Relaxed structures from a DFT study of these cases:
- Ti in place of one Ru atom in the top plane of the Ru(0001) surface
- Ti in place of one Ru atom 2.1 Å below the Ru(0001) surface
- Ti in place of one Ru atom 4.2 Å below the Ru(0001) surface

They can include metastable forms, forms that only their symmetry keeps from distorting, and reference structures, such as a clean host or a free molecule. Many lattices were held, and may come from another functional. Learned potentials proposed many of the starting structures, and made any amorphous part.

A slab (53 Ru and 1 Ti atoms), relaxed in rev-vdW-DF2 with the first 18 atoms held:
54
Lattice="8.127 0 0 -4.0635 7.0382 0 0 0 24.2" pbc="T T F"
Ru 0 1.564 5.5
Ru 2.709 1.564 5.5
Ru 5.418 1.564 5.5
Ru -1.355 3.91 5.5
Ru 1.354 3.91 5.5
Ru 4.064 3.91 5.5
Ru -2.709 6.256 5.5
Ru 0 6.256 5.5
Ru 2.709 6.256 5.5
Ru 1.355 0.782 7.637
Ru 4.064 0.782 7.637
Ru 6.772 0.782 7.637
Ru 0 3.128 7.637
Ru 2.709 3.128 7.637
Ru 5.418 3.128 7.637
Ru -1.355 5.474 7.637
Ru 1.355 5.474 7.637
Ru 4.064 5.474 7.637
Ru -0.002 1.565 9.758
Ru 2.71 1.565 9.758
Ru 5.418 1.565 9.751
Ru -1.355 3.91 9.751
Ru 1.354 3.908 9.754
Ru 4.064 3.91 9.751
Ru -2.709 6.255 9.758
Ru -0.002 6.257 9.753
Ru 2.711 6.257 9.754
Ru 1.353 0.783 11.934
Ru 4.06 0.785 11.915
Ru 6.774 0.785 11.915
Ru -0.001 3.126 11.915
Ru 2.709 3.125 11.915
Ru 5.417 3.129 11.941
Ru -1.359 5.476 11.915
Ru 1.353 5.475 11.929
Ru 4.066 5.476 11.915
Ru -0.002 1.566 14.075
Ru 2.709 1.566 14.076
Ru 5.417 1.581 14.066
Ru -1.369 3.904 14.066
Ru 1.353 3.914 14.056
Ru 4.076 3.904 14.066
Ru -2.71 6.256 14.076
Ru 0 6.256 14.056
Ru 2.706 6.256 14.056
Ru 1.354 0.783 16.146
Ru 4.046 0.755 16.12
Ru 6.788 0.755 16.12
Ru 0.032 3.129 16.12
Ru 2.675 3.13 16.12
Ru -1.339 5.504 16.12
Ru 1.353 5.476 16.102
Ru 4.046 5.504 16.12
Ti 5.417 3.129 16.217

A slab (53 Ru and 1 Ti atoms), relaxed in rev-vdW-DF2 with the first 18 atoms held:
54
Lattice="8.127 0 0 -4.0635 7.0382 0 0 0 24.2" pbc="T T F"
Ru 0 1.564 5.5
Ru 2.709 1.564 5.5
Ru 5.418 1.564 5.5
Ru -1.355 3.91 5.5
Ru 1.354 3.91 5.5
Ru 4.064 3.91 5.5
Ru -2.709 6.256 5.5
Ru 0 6.256 5.5
Ru 2.709 6.256 5.5
Ru 1.355 0.782 7.637
Ru 4.064 0.782 7.637
Ru 6.772 0.782 7.637
Ru 0 3.128 7.637
Ru 2.709 3.128 7.637
Ru 5.418 3.128 7.637
Ru -1.355 5.474 7.637
Ru 1.355 5.474 7.637
Ru 4.064 5.474 7.637
Ru 0.002 1.566 9.745
Ru 2.707 1.566 9.746
Ru -1.351 3.91 9.746
Ru 4.06 3.91 9.746
Ru -2.709 6.256 9.749
Ru 0.001 6.253 9.746
Ru 2.708 6.253 9.746
Ru 5.418 1.563 9.778
Ru 1.355 3.91 9.756
Ru 1.355 0.778 11.93
Ru 4.059 0.778 11.908
Ru 6.778 0.778 11.908
Ru -0.007 3.123 11.927
Ru 2.717 3.123 11.927
Ru 5.418 3.133 11.908
Ru -1.357 5.475 11.929
Ru 1.355 5.483 11.927
Ru 4.067 5.475 11.929
Ru 0.007 1.569 14.071
Ru 2.703 1.569 14.071
Ti 5.418 1.564 14.114
Ru -1.346 3.914 14.071
Ru 1.355 3.909 14.055
Ru 4.056 3.914 14.071
Ru 0.001 6.248 14.071
Ru 2.709 6.248 14.071
Ru -2.708 6.256 14.067
Ru 1.355 0.788 16.121
Ru 4.06 0.78 16.139
Ru 6.778 0.779 16.139
Ru 0.006 3.131 16.118
Ru 2.704 3.131 16.118
Ru 5.419 3.133 16.139
Ru -1.349 5.471 16.122
Ru 1.355 5.468 16.117
Ru 4.059 5.471 16.122

A slab (53 Ru and 1 Ti atoms), relaxed in rev-vdW-DF2 with the first 18 atoms held:
54
Lattice="8.127 0 0 -4.0635 7.0382 0 0 0 24.2" pbc="T T F"
Ru 0 1.564 5.5
Ru 2.709 1.564 5.5
Ru 5.418 1.564 5.5
Ru -1.355 3.91 5.5
Ru 1.354 3.91 5.5
Ru 4.064 3.91 5.5
Ru -2.709 6.256 5.5
Ru 0 6.256 5.5
Ru 2.709 6.256 5.5
Ru 1.355 0.782 7.637
Ru 4.064 0.782 7.637
Ru 6.772 0.782 7.637
Ru 0 3.128 7.637
Ru 2.709 3.128 7.637
Ru 5.418 3.128 7.637
Ru -1.355 5.474 7.637
Ru 1.355 5.474 7.637
Ru 4.064 5.474 7.637
Ru 2.709 1.564 9.745
Ru 1.354 3.91 9.745
Ru 4.064 3.91 9.745
Ru 0.006 1.567 9.759
Ru 5.413 1.568 9.759
Ru -1.354 3.912 9.758
Ru 2.709 6.25 9.759
Ru -2.707 6.255 9.758
Ru -0.002 6.255 9.758
Ru 1.343 0.772 11.938
Ru 4.074 0.772 11.937
Ru 6.772 0.783 11.928
Ru -0.014 3.124 11.938
Ti 2.709 3.129 11.921
Ru 5.433 3.124 11.937
Ru -1.355 5.475 11.939
Ru 1.351 5.49 11.938
Ru 4.067 5.489 11.937
Ru -0.001 1.565 14.069
Ru 2.708 1.573 14.089
Ru 5.419 1.565 14.068
Ru -1.355 3.914 14.082
Ru 1.361 3.907 14.089
Ru 4.056 3.908 14.088
Ru -2.707 6.256 14.081
Ru -0.003 6.256 14.082
Ru 2.709 6.259 14.068
Ru 1.35 0.778 16.139
Ru 4.069 0.778 16.138
Ru 6.772 0.784 16.13
Ru -0.007 3.128 16.139
Ru 2.709 3.13 16.128
Ru 5.425 3.128 16.138
Ru -1.353 5.475 16.131
Ru 1.353 5.483 16.138
Ru 4.066 5.483 16.138
